Relaxed structures from a DFT study of these cases:
- an O vacancy near the interface of amorphous Al2O3 on amorphous InGaZn4O7
- an O vacancy with added H and F near the interface of amorphous Al2O3 on amorphous InGaZn4O7

They can include metastable forms and reference structures, such as a clean host or a free molecule. Learned potentials proposed many of the starting structures, and made any amorphous part.

A periodic cell (Al52FGa11HIn11O154Zn44, charge +2), relaxed in r2SCAN:
274
Lattice="11 0 0 0 11 0 0 0 25.5228" pbc="T T T"
O 2.193 0.321 0.023
Zn 3.592 4.4 0.049
Al 3.634 1.352 0.06
Zn 0.566 1.328 0.192
O 5.542 3.908 0.169
O 8.571 7.75 0.182
Al 10.696 4.58 0.36
Zn 2.277 6.957 0.357
Zn 10.531 7.903 0.42
Zn 5.108 8.643 0.386
Ga 6.656 0.502 0.523
O 7.015 9.732 0.592
In 7.565 5.818 0.653
O 3.225 8.837 0.789
Zn 8.627 2.318 1.411
O 3.004 5.602 1.445
O 6.028 7.2 1.443
O 3.977 1.87 1.721
O 10.432 1.567 1.828
O 6.885 1.372 2.13
O 7.771 3.998 2.059
O 0.886 7.607 2.095
In 7.756 8.454 2.129
O 10.857 4.474 2.156
In 5.72 3.2 2.261
Zn 4.468 6.53 2.379
Zn 1.365 5.703 2.571
O 8.726 6.619 2.598
Zn 2.375 8.893 2.603
Zn 10.693 10.9 2.757
O 9.548 9.363 2.975
O 1.68 10.685 3.031
Ga 3.071 0.959 3.059
Zn 0.342 2.772 3.169
O 4.869 4.872 3.304
Zn 10.479 7.663 3.493
In 8.96 4.813 3.63
O 3.807 7.921 3.626
O 6.969 9.605 3.659
O 2.163 2.415 3.835
Zn 6.314 0.646 3.865
O 4.399 10.99 3.881
O 5.497 2.527 4.387
O 1.955 5.461 4.448
Zn 5.28 8.98 4.414
In 3.446 3.842 4.648
Ga 8.664 10.022 4.615
O 10.204 3.367 4.717
O 10.301 0.177 4.784
Zn 5.767 5.73 4.783
O 0.94 8.411 4.844
Zn 2.601 7.298 5.047
Zn 1.088 10.37 5.037
O 9.961 6.337 5.062
O 7.582 5.007 5.273
O 7.691 0.46 5.356
O 6.362 7.368 5.516
In 0.383 4.826 5.744
Zn 4.28 0.46 5.768
Zn 9.427 1.591 5.892
Ga 8.139 6.859 5.887
O 8.899 8.673 5.873
O 4.651 4.684 6.087
O 2.401 0.186 6.223
In 6.447 3.255 6.169
O 5.144 9.732 6.234
In 10.778 7.969 6.556
O 1.816 3.561 6.666
O 3.221 7.726 6.829
Zn 6.691 10.8 6.901
Zn 1.484 1.643 6.994
O 5.402 1.457 7.069
O 8.191 2.484 7.143
Zn 5.239 8.027 7.101
O 0.569 6.162 7.429
Zn 2.728 9.576 7.45
O 10.682 1.464 7.608
O 8.687 6.836 7.733
O 0.756 9.344 7.699
Zn 4.656 5.112 7.973
O 6.213 4.022 8.234
Zn 2.305 6.807 8.242
Zn 9.673 2.888 8.509
Ga 1.951 3.838 8.515
O 5.595 6.782 8.505
Zn 4.202 1.223 8.565
O 6.917 9.858 8.56
Zn 0.018 10.835 8.636
Zn 6.933 2.289 8.736
Zn 7.277 5.62 8.801
O 2.546 2.131 8.915
Zn 10.235 5.714 8.904
O 3.814 10.325 8.911
O 3.097 5.124 9.125
In 8.364 8.478 9.053
O 8.764 4.489 9.346
O 0.368 3.997 9.412
O 9.485 10.104 9.767
O 2.462 7.693 9.905
Zn 5.615 10.238 9.933
O 5.645 1.402 9.993
O 8.507 2.056 10.05
O 10.452 7.104 10.249
Zn 5.492 7.348 10.34
O 1.137 10.987 10.253
O 7.514 7.152 10.434
In 2.824 9.633 10.681
Ga 8.628 0.411 10.785
In 2.089 1.725 10.975
Ga 1.095 7.265 11.03
Ga 8.373 3.683 11.067
Zn 3.442 5.162 11.196
O 4.816 8.946 11.234
Ga 5.343 2.574 11.372
O 6.573 3.952 11.382
Zn 0.361 4.415 11.359
Zn 10.804 9.998 11.412
O 3.655 3.235 11.569
O 7.106 10.598 11.557
Zn 9.01 6.947 11.687
O 3.392 0.327 11.852
O 9.541 4.896 11.858
O 4.912 6.229 11.899
H 6.526 0.263 11.966
O 1.675 5.768 12.033
O 1.207 8.814 12.02
O 9.769 0.426 12.197
O 0.683 2.686 12.171
Zn 6.521 5.486 12.615
O 9.432 8.663 12.602
O 8.352 2.527 12.911
Zn 4.723 7.923 12.958
O 5.567 1.593 13.12
Zn 7.847 9.521 13.109
Ga 10.147 2.012 13.154
Al 3.999 0.517 13.453
O 7.981 6.287 13.604
Zn 0.053 8.604 13.662
Zn 9.611 5.272 13.796
O 3.007 7.537 13.852
Al 1.948 6.09 13.961
Ga 7.185 1.789 14.094
Zn 1.526 2.689 14.14
Zn 4.237 3.242 14.133
O 0.148 6.684 14.136
O 6.416 8.441 14.101
O 2.683 4.44 14.21
F 6.113 4.358 14.298
O 0.173 1.223 14.41
O 3.137 1.649 14.373
O 10.447 3.697 14.38
O 4.234 9.977 14.354
O 7.233 10.824 14.559
O 1.253 9.62 14.839
Al 7.578 7.336 14.999
Al 2.861 8.884 14.97
Al 5.802 9.818 15.28
Al 0.362 10.987 15.564
O 7.822 1.878 15.835
O 9.122 7.766 15.839
O 1.704 6.045 15.887
O 4.839 3.208 16.044
O 4.272 5.671 16.01
Al 0.067 6.768 15.979
O 9.696 10.377 15.964
Al 8.148 0.172 16.105
Al 10.713 3.766 16.099
Al 2.778 4.578 16.111
Al 5.866 4.819 16.111
O 1.454 3.274 16.232
O 6.696 6.453 16.195
O 5.384 0.169 16.554
O 10.096 5.409 16.564
O 3.222 8.391 16.608
O 6.549 8.977 16.677
O 7.415 4.22 16.965
Al 9.745 8.941 17.015
O 0.892 0.556 17.057
Al 4.902 1.811 17.102
O 0.35 8.194 17.068
O 9.835 2.888 17.273
Al 1.639 2.009 17.507
Al 3.579 6.495 17.465
Al 7.967 2.586 17.567
Al 8.618 5.348 17.594
O 7.751 0.042 17.814
Al 6.454 7.475 17.786
O 3.323 1.556 17.89
O 3.024 4.731 17.893
Al 1.938 8.64 17.854
Al 6.109 10.275 18.024
O 6.195 2.377 18.226
O 5.094 6.493 18.428
O 7.834 6.626 18.532
O 2.468 7.193 18.647
O 9.485 9.437 18.691
O 2.25 10.055 18.822
O 1.116 2.933 18.913
O 5.912 8.807 19.028
O 8.796 1.927 19.138
Al 10.226 3.068 19.135
O 9.202 4.583 19.134
Al 3.351 0.377 19.241
O 5.117 0.167 19.335
Al 8.967 0.164 19.299
Al 2.512 4.18 19.473
Al 5.764 3.113 19.753
O 3.955 3.119 20.086
O 6.494 4.706 20.077
O 1.155 5.286 20.079
Al 5.222 5.935 20.108
O 0.752 8.418 20.119
Al 10.023 8.515 20.085
Al 8.204 5.635 20.183
O 10.69 0.26 20.269
Al 2.044 6.957 20.351
Al 1.21 10.153 20.417
O 9.338 7.012 20.481
O 3.591 5.591 20.638
Al 5.029 8.659 20.576
O 7.759 10.794 20.581
O 2.464 0.444 20.782
Al 6.12 0.368 20.913
O 10.572 3.025 20.96
O 3.305 8.349 20.987
O 5.906 2.091 21.175
O 5.875 7.186 21.185
Al 0.605 4.359 21.445
Al 10.762 1.425 21.695
O 9.553 9.2 21.666
O 5.294 9.994 21.667
Al 4.232 2.653 21.855
O 8.397 5.556 22.047
O 2.228 3.747 22.059
O 1.842 6.638 22.151
Al 9.044 7.303 22.213
Al 8.414 10.477 22.251
O 0.974 10.071 22.353
O 9.243 1.127 22.532
Al 3.308 5.347 22.523
Al 2.368 0.323 22.583
O 3.97 1.157 22.778
O 4.731 4.102 22.813
Al 2.979 8.083 22.762
O 6.84 0.331 22.994
O 1.083 1.613 22.961
O 10.815 4.808 22.981
O 7.645 7.961 23.008
Al 5.987 7.24 23.091
O 4.224 6.846 23.16
O 10.451 7.497 23.298
O 7.571 3.386 23.401
Al 8.98 4.576 23.354
Al 10.634 9.32 23.381
Al 5.074 10.572 23.402
O 3.267 9.856 23.504
Al 7.907 1.666 23.557
Al 0.832 6.356 23.672
Al 1.666 3.265 23.796
O 8.979 9.954 23.917
Al 6.058 4.228 23.994
O 2.3 5.097 24.1
O 5.767 8.878 24.104
O 6.547 5.894 24.207
O 1.946 7.873 24.236
Al 7.714 8.894 24.57
O 3.047 2.742 24.775
Al 2.136 9.578 25.027
O 5.06 0.416 25.099
O 0.415 3.163 25.125
O 9.089 4.734 25.137
O 0.312 9.553 25.096
O 8.024 1.478 25.283
O 0.361 6.145 25.444

A periodic cell (Al52FGa11HIn11O154Zn44, charge +1, net moment 1 μB), relaxed in r2SCAN:
274
Lattice="11 0 0 0 11 0 0 0 25.5228" pbc="T T T"
Al 3.64 1.325 0.042
Zn 3.561 4.364 0.046
Zn 0.576 1.313 0.201
O 5.516 3.875 0.162
O 8.574 7.724 0.173
Al 10.701 4.545 0.342
Zn 2.248 6.961 0.396
Zn 10.527 7.878 0.424
Zn 5.108 8.62 0.389
Ga 6.657 0.477 0.524
O 7.024 9.707 0.58
In 7.577 5.797 0.675
O 3.223 8.826 0.785
Zn 8.616 2.304 1.412
O 2.99 5.576 1.435
O 6.021 7.183 1.439
O 3.955 1.857 1.7
O 10.423 1.548 1.81
O 6.872 1.357 2.122
O 7.753 3.98 2.056
O 10.857 4.444 2.135
O 0.884 7.589 2.087
In 7.751 8.438 2.134
In 5.702 3.187 2.262
Zn 4.454 6.515 2.376
Zn 1.352 5.669 2.579
O 8.707 6.588 2.572
Zn 2.37 8.891 2.607
Zn 10.679 10.889 2.759
O 9.543 9.342 2.977
O 1.668 10.677 3.017
Ga 3.057 0.955 3.054
Zn 0.32 2.755 3.173
O 4.853 4.861 3.299
Zn 10.485 7.655 3.505
In 8.935 4.799 3.638
O 3.799 7.916 3.617
O 6.966 9.614 3.647
O 2.147 2.406 3.829
Zn 6.305 0.65 3.872
O 4.387 10.985 3.87
O 5.491 2.522 4.38
Zn 5.271 8.989 4.407
O 1.936 5.461 4.456
Ga 8.65 10.026 4.619
O 10.178 3.35 4.715
In 3.425 3.837 4.655
O 10.287 0.178 4.78
Zn 5.754 5.73 4.773
O 0.928 8.416 4.845
Zn 2.588 7.298 5.045
Zn 1.076 10.374 5.038
O 9.935 6.347 5.054
O 7.563 5.005 5.279
O 7.685 0.472 5.36
O 6.346 7.376 5.495
Zn 4.265 0.474 5.761
In 0.355 4.827 5.754
Zn 9.41 1.606 5.894
Ga 8.119 6.867 5.896
O 8.877 8.684 5.885
O 4.64 4.692 6.079
O 2.385 0.206 6.217
In 6.433 3.259 6.174
O 5.157 9.76 6.222
In 10.76 7.994 6.564
O 1.813 3.564 6.678
O 3.213 7.77 6.817
Zn 6.683 10.836 6.922
Zn 1.446 1.656 6.969
O 5.373 1.483 7.058
Zn 5.231 8.056 7.079
O 8.172 2.483 7.173
O 0.554 6.185 7.438
Zn 2.703 9.611 7.469
O 10.664 1.482 7.626
O 8.647 6.846 7.749
O 0.727 9.387 7.699
Zn 4.65 5.144 7.951
O 6.204 4.055 8.233
Zn 2.295 6.838 8.216
Zn 9.659 2.912 8.528
Ga 1.926 3.868 8.52
O 5.58 6.818 8.49
Zn 4.177 1.282 8.556
O 6.896 9.892 8.586
Zn 10.954 10.844 8.664
Zn 6.938 2.336 8.765
Zn 7.259 5.64 8.822
Zn 10.209 5.737 8.89
O 3.781 10.391 8.917
O 2.551 2.199 9.004
O 3.089 5.159 9.112
In 8.344 8.504 9.075
O 8.759 4.515 9.374
O 0.362 4.026 9.451
O 9.448 10.132 9.845
O 2.436 7.771 9.862
O 5.621 1.466 9.98
Zn 5.612 10.341 9.964
O 8.509 2.095 10.116
O 10.399 7.141 10.239
O 1.066 0.02 10.282
Zn 5.438 7.46 10.282
O 7.47 7.175 10.478
In 2.784 9.709 10.684
Ga 8.59 0.447 10.854
In 1.985 1.776 10.995
Ga 1.06 7.33 10.959
Ga 8.376 3.73 11.105
Zn 3.479 5.215 11.102
O 4.773 9.038 11.214
O 6.577 4.025 11.336
Ga 5.397 2.599 11.405
Zn 0.34 4.444 11.389
Zn 10.775 10.059 11.503
O 7.067 10.651 11.614
Zn 8.997 7.011 11.708
O 3.739 3.348 11.751
O 4.881 6.328 11.834
O 3.255 0.404 11.902
O 9.537 4.945 11.911
O 1.68 5.834 11.973
O 1.175 8.817 12.032
H 6.535 0.33 12.099
O 0.616 2.72 12.243
O 9.709 0.477 12.293
Zn 6.564 5.653 12.455
O 9.429 8.687 12.683
Zn 4.751 8.014 12.918
O 5.602 1.496 12.999
O 8.2 2.582 13.091
Zn 7.86 9.623 13.171
Ga 9.991 2.068 13.291
Al 4.024 0.631 13.432
O 7.973 6.354 13.624
Zn 0.046 8.569 13.715
Al 2.01 6.159 13.784
Zn 4.168 3.471 13.864
Zn 9.557 5.324 13.862
O 3.059 7.581 13.862
Zn 1.512 2.628 14.107
F 5.901 4.635 14.09
O 6.38 8.47 14.075
O 2.532 4.52 14.247
O 0.324 6.668 14.312
O 4.233 10.07 14.287
O 3.235 1.822 14.398
Ga 6.973 1.94 14.365
O 10.366 3.746 14.422
O 0.112 1.286 14.49
O 7.178 10.838 14.646
O 1.245 9.685 14.768
Al 2.868 9.005 14.904
Al 7.49 7.373 15.037
Al 5.756 9.805 15.282
O 5.599 2.769 15.545
Al 0.356 10.994 15.579
O 8.092 1.801 15.912
O 8.99 7.732 15.942
Al 6.05 4.676 15.956
O 9.737 10.305 15.969
Al 8.187 0.095 16.124
Al 10.701 3.737 16.111
Al 2.669 4.487 16.127
O 6.542 6.405 16.123
Al 0.368 6.704 16.13
O 1.417 3.225 16.231
O 4.347 5.07 16.171
O 2.022 6.141 16.205
O 3.285 8.656 16.53
O 5.374 0.082 16.583
O 6.476 8.876 16.649
O 10.281 5.422 16.658
O 7.623 4.232 16.819
Al 5.029 1.762 16.959
Al 9.771 8.87 17.017
O 0.955 0.539 17.057
O 0.424 8.211 17.068
O 9.933 2.9 17.358
Al 1.678 1.995 17.537
Al 8.076 2.592 17.536
Al 8.739 5.363 17.61
Al 3.512 6.176 17.562
Al 6.383 7.374 17.739
O 3.423 1.597 17.795
Al 2.08 8.676 17.795
O 7.747 10.894 17.823
O 2.918 4.529 17.996
Al 6.097 10.17 18.008
O 6.229 2.452 18.124
O 5.062 6.366 18.422
O 7.797 6.562 18.499
O 2.543 7.207 18.627
O 9.548 9.395 18.693
O 2.309 10.066 18.828
O 1.145 2.804 19.011
O 5.857 8.715 19.009
O 8.8 1.861 19.109
Al 3.412 0.415 19.21
Al 10.246 3.014 19.177
O 9.201 4.544 19.157
Al 8.974 0.096 19.277
O 5.173 0.152 19.321
Al 2.497 4.067 19.63
Al 5.797 3.05 19.711
O 3.999 3.003 20.128
O 6.498 4.646 20.079
O 1.117 5.283 20.059
Al 5.22 5.863 20.112
O 0.788 8.397 20.131
Al 10.063 8.485 20.092
Al 8.179 5.607 20.176
O 10.716 0.24 20.266
Al 2.035 6.946 20.326
Al 1.253 10.146 20.393
O 9.325 6.994 20.457
O 3.586 5.505 20.626
Al 5.027 8.595 20.572
O 7.796 10.723 20.581
O 2.517 0.43 20.77
Al 6.162 0.294 20.894
O 10.533 3.015 20.992
O 3.318 8.294 20.99
O 6.014 2.033 21.14
O 5.88 7.119 21.175
Al 0.531 4.396 21.442
Al 10.78 1.399 21.692
O 9.587 9.166 21.669
O 5.324 9.932 21.653
Al 4.388 2.56 21.861
O 2.156 3.769 21.99
O 8.384 5.539 22.034
O 1.845 6.606 22.136
Al 9.051 7.28 22.201
O 1.002 10.052 22.343
Al 8.441 10.438 22.255
O 9.263 1.091 22.534
Al 3.291 5.295 22.503
Al 2.403 0.292 22.564
O 4.035 1.094 22.765
O 4.739 4.045 22.801
Al 2.991 8.031 22.759
O 1.121 1.587 22.928
O 6.86 0.283 22.987
O 10.772 4.819 22.985
O 7.648 7.94 22.99
O 4.234 6.785 23.144
Al 5.997 7.194 23.086
O 10.461 7.471 23.285
O 7.561 3.352 23.396
Al 8.95 4.567 23.36
Al 10.657 9.289 23.37
Al 5.097 10.516 23.395
O 3.287 9.813 23.489
Al 7.919 1.632 23.551
Al 0.838 6.329 23.672
Al 1.675 3.227 23.752
O 8.998 9.917 23.915
Al 6.052 4.196 24.007
O 2.292 5.045 24.073
O 5.771 8.83 24.101
O 6.569 5.856 24.2
O 1.965 7.83 24.234
Al 7.724 8.864 24.564
O 3.064 2.704 24.723
Al 2.147 9.551 25.009
O 5.065 0.375 25.094
O 0.426 3.135 25.089
O 9.083 4.698 25.14
O 0.327 9.512 25.082
O 8.023 1.452 25.277
O 0.362 6.117 25.436
O 2.195 0.3 25.505

A periodic cell (Al52FGa11HIn11O154Zn44, charge +1, net moment 1 μB), relaxed in r2SCAN:
274
Lattice="11 0 0 0 11 0 0 0 25.5228" pbc="T T T"
Al 3.627 1.347 0.047
Zn 3.576 4.385 0.064
Zn 0.562 1.323 0.231
O 5.526 3.884 0.162
O 8.569 7.742 0.173
Al 10.693 4.563 0.369
Zn 2.235 6.981 0.419
Zn 5.097 8.629 0.403
Ga 6.64 0.488 0.533
Zn 10.516 7.882 0.465
O 7.005 9.717 0.593
In 7.569 5.8 0.678
O 3.214 8.846 0.797
Zn 8.614 2.293 1.43
O 2.998 5.592 1.442
O 6.016 7.19 1.433
O 3.958 1.867 1.702
O 10.418 1.544 1.831
O 6.872 1.357 2.131
O 7.757 3.973 2.058
O 0.892 7.59 2.087
In 7.751 8.435 2.141
O 10.861 4.457 2.154
In 5.704 3.19 2.282
Zn 4.469 6.51 2.392
O 8.699 6.577 2.549
Zn 1.368 5.672 2.6
Zn 2.381 8.89 2.644
Zn 10.701 10.882 2.784
O 9.553 9.333 2.976
O 1.68 10.68 3.023
Ga 3.067 0.956 3.059
Zn 0.333 2.757 3.182
O 4.874 4.867 3.325
Zn 10.51 7.662 3.522
In 8.946 4.802 3.636
O 3.815 7.907 3.627
O 6.976 9.588 3.669
O 2.16 2.413 3.826
O 4.411 10.974 3.834
Zn 6.33 0.622 3.869
O 5.481 2.501 4.398
Zn 5.274 8.974 4.441
O 1.957 5.465 4.463
Ga 8.671 10.009 4.63
O 10.191 3.35 4.715
In 3.434 3.838 4.681
O 10.309 0.158 4.79
Zn 5.754 5.763 4.814
O 0.972 8.407 4.831
O 9.958 6.341 5.035
Zn 2.632 7.287 5.081
Zn 1.103 10.365 5.088
O 7.573 5.018 5.271
O 7.696 0.446 5.366
O 6.371 7.394 5.556
Zn 4.321 0.542 5.709
In 0.372 4.824 5.755
Zn 9.438 1.601 5.878
Ga 8.149 6.864 5.904
O 8.924 8.67 5.888
O 4.665 4.686 6.095
O 2.455 0.233 6.193
In 6.458 3.268 6.171
O 5.095 9.772 6.224
In 10.809 7.99 6.565
O 1.86 3.578 6.657
O 3.285 7.735 6.839
Zn 6.676 10.801 6.919
Zn 1.508 1.667 6.954
O 5.431 1.473 7.062
O 8.209 2.492 7.136
Zn 5.33 8.118 7.193
O 0.593 6.187 7.43
Zn 2.845 9.616 7.419
O 10.716 1.488 7.58
O 0.838 9.414 7.604
O 8.689 6.826 7.743
Zn 4.676 5.136 7.969
O 6.233 4.04 8.238
Zn 2.337 6.842 8.233
Zn 4.223 1.21 8.547
Zn 9.696 2.891 8.497
Ga 1.969 3.852 8.507
O 5.591 6.784 8.546
O 6.806 9.699 8.496
Zn 0.04 10.843 8.588
Zn 6.972 2.31 8.729
Zn 7.287 5.633 8.808
Zn 10.239 5.725 8.873
O 3.88 10.329 8.947
O 2.601 2.172 8.951
O 3.11 5.142 9.129
In 8.37 8.487 9.073
O 8.786 4.494 9.339
O 0.392 4.007 9.417
O 9.511 10.131 9.71
O 5.656 1.435 9.942
O 2.467 7.719 9.908
O 8.553 2.052 10.051
Zn 5.729 10.293 10.076
O 10.44 7.13 10.219
O 1.186 10.99 10.204
Zn 5.51 7.376 10.366
O 7.516 7.133 10.456
In 2.864 9.658 10.689
Ga 8.578 0.387 10.809
In 2.092 1.728 10.959
Ga 8.413 3.681 11.039
Ga 1.08 7.299 10.997
Zn 3.454 5.211 11.119
Zn 0.382 4.425 11.349
O 4.795 8.925 11.293
Zn 10.826 10.028 11.321
Ga 5.442 2.497 11.387
O 6.622 3.922 11.413
O 7.108 10.585 11.467
O 3.765 3.282 11.653
Zn 9.028 6.949 11.672
O 3.342 0.362 11.939
O 9.56 4.91 11.853
O 4.914 6.199 11.936
O 1.673 5.809 12.013
O 1.166 8.833 12.014
O 9.825 0.427 12.155
O 0.734 2.704 12.197
Zn 6.521 5.441 12.621
O 9.328 8.607 12.678
O 8.395 2.523 12.942
Zn 7.665 9.499 12.913
Zn 4.693 7.89 12.97
Ga 10.177 1.986 13.12
O 5.557 1.646 13.162
Al 4.028 0.594 13.509
Zn 10.984 8.66 13.629
Zn 4.079 3.417 13.666
O 7.924 6.189 13.68
Zn 9.59 5.243 13.781
Al 1.875 6.162 13.901
O 2.974 7.572 13.863
Ga 7.208 1.687 14.027
O 0.103 6.713 14.124
O 6.369 8.417 14.112
Zn 1.521 2.66 14.182
O 2.586 4.521 14.203
O 0.181 1.217 14.416
O 3.245 1.812 14.438
O 10.476 3.704 14.378
F 5.902 4.255 14.395
O 4.2 10.035 14.414
O 7.218 10.788 14.575
O 1.214 9.613 14.858
Al 7.573 7.344 14.981
Al 2.837 8.916 14.978
Al 5.793 9.803 15.271
Al 0.338 10.986 15.577
O 7.771 1.864 15.841
O 1.647 6.123 15.911
O 9.11 7.768 15.859
Al 2.666 4.673 16.042
O 4.228 5.701 15.981
Al 10.989 6.814 15.958
O 9.68 10.395 15.995
Al 8.115 0.164 16.109
Al 10.695 3.79 16.09
Al 5.854 4.881 16.121
O 1.437 3.307 16.246
O 6.686 6.476 16.201
O 4.736 3.341 16.511
O 5.391 0.158 16.584
O 10.071 5.422 16.567
O 3.201 8.392 16.622
O 6.519 8.964 16.69
O 7.392 4.222 16.963
Al 9.716 8.956 17.033
O 0.902 0.574 17.051
O 0.314 8.208 17.088
H 4.175 3.79 17.247
Al 4.942 1.718 17.265
O 9.828 2.905 17.263
Al 3.569 6.555 17.424
Al 1.644 2.023 17.508
Al 7.982 2.585 17.552
Al 8.604 5.341 17.599
Al 6.449 7.468 17.791
O 7.747 10.997 17.826
O 3.31 1.528 17.935
O 3.054 4.691 17.863
Al 1.898 8.622 17.866
Al 6.114 10.237 18.038
O 6.272 2.321 18.31
O 5.082 6.469 18.404
O 7.822 6.617 18.542
O 2.45 7.167 18.641
O 9.475 9.424 18.715
O 2.22 10.031 18.835
O 1.124 2.941 18.915
O 5.896 8.781 19.044
O 8.83 1.9 19.116
Al 10.232 3.063 19.129
O 9.186 4.566 19.135
Al 8.962 0.145 19.304
O 5.103 0.158 19.33
Al 3.326 0.333 19.266
Al 2.525 4.186 19.49
Al 5.807 3.103 19.803
O 3.985 3.122 20.072
O 6.5 4.707 20.086
O 1.15 5.278 20.072
Al 5.217 5.926 20.098
O 0.745 8.396 20.128
Al 10.016 8.496 20.097
Al 8.204 5.623 20.195
O 10.684 0.242 20.283
Al 2.036 6.947 20.355
Al 1.191 10.134 20.444
O 9.338 6.992 20.487
O 3.582 5.576 20.615
Al 5.021 8.637 20.594
O 7.75 10.785 20.584
O 2.452 0.415 20.801
Al 6.116 0.356 20.936
O 10.569 3.016 20.95
O 3.297 8.329 20.986
O 5.9 2.076 21.211
O 5.869 7.166 21.184
Al 0.605 4.345 21.442
Al 10.748 1.419 21.697
O 9.543 9.183 21.668
O 5.278 9.981 21.665
Al 4.205 2.648 21.863
O 2.242 3.724 22.031
O 8.397 5.54 22.053
O 1.841 6.619 22.149
Al 9.04 7.287 22.223
Al 8.411 10.462 22.256
O 0.962 10.052 22.37
O 9.229 1.119 22.53
Al 3.306 5.333 22.527
Al 2.353 0.31 22.607
O 3.957 1.143 22.774
O 4.731 4.099 22.801
Al 2.974 8.065 22.772
O 1.072 1.611 22.944
O 6.832 0.308 22.986
O 10.816 4.781 22.975
O 7.637 7.953 23.005
O 4.223 6.829 23.148
Al 5.985 7.221 23.104
O 10.454 7.477 23.289
O 7.562 3.371 23.397
Al 8.976 4.558 23.364
Al 10.628 9.296 23.404
Al 5.064 10.547 23.412
O 3.262 9.833 23.498
Al 7.893 1.65 23.563
Al 0.838 6.339 23.686
Al 1.655 3.256 23.795
O 8.974 9.941 23.918
Al 6.05 4.215 24.003
O 2.287 5.072 24.082
O 5.755 8.859 24.105
O 6.548 5.878 24.206
O 1.952 7.847 24.245
Al 7.708 8.882 24.579
O 3.051 2.736 24.748
Al 2.128 9.562 25.033
O 5.051 0.401 25.091
O 0.416 3.15 25.126
O 9.088 4.716 25.137
O 0.307 9.52 25.106
O 8.007 1.46 25.284
O 0.352 6.129 25.442
O 2.18 0.322 25.485
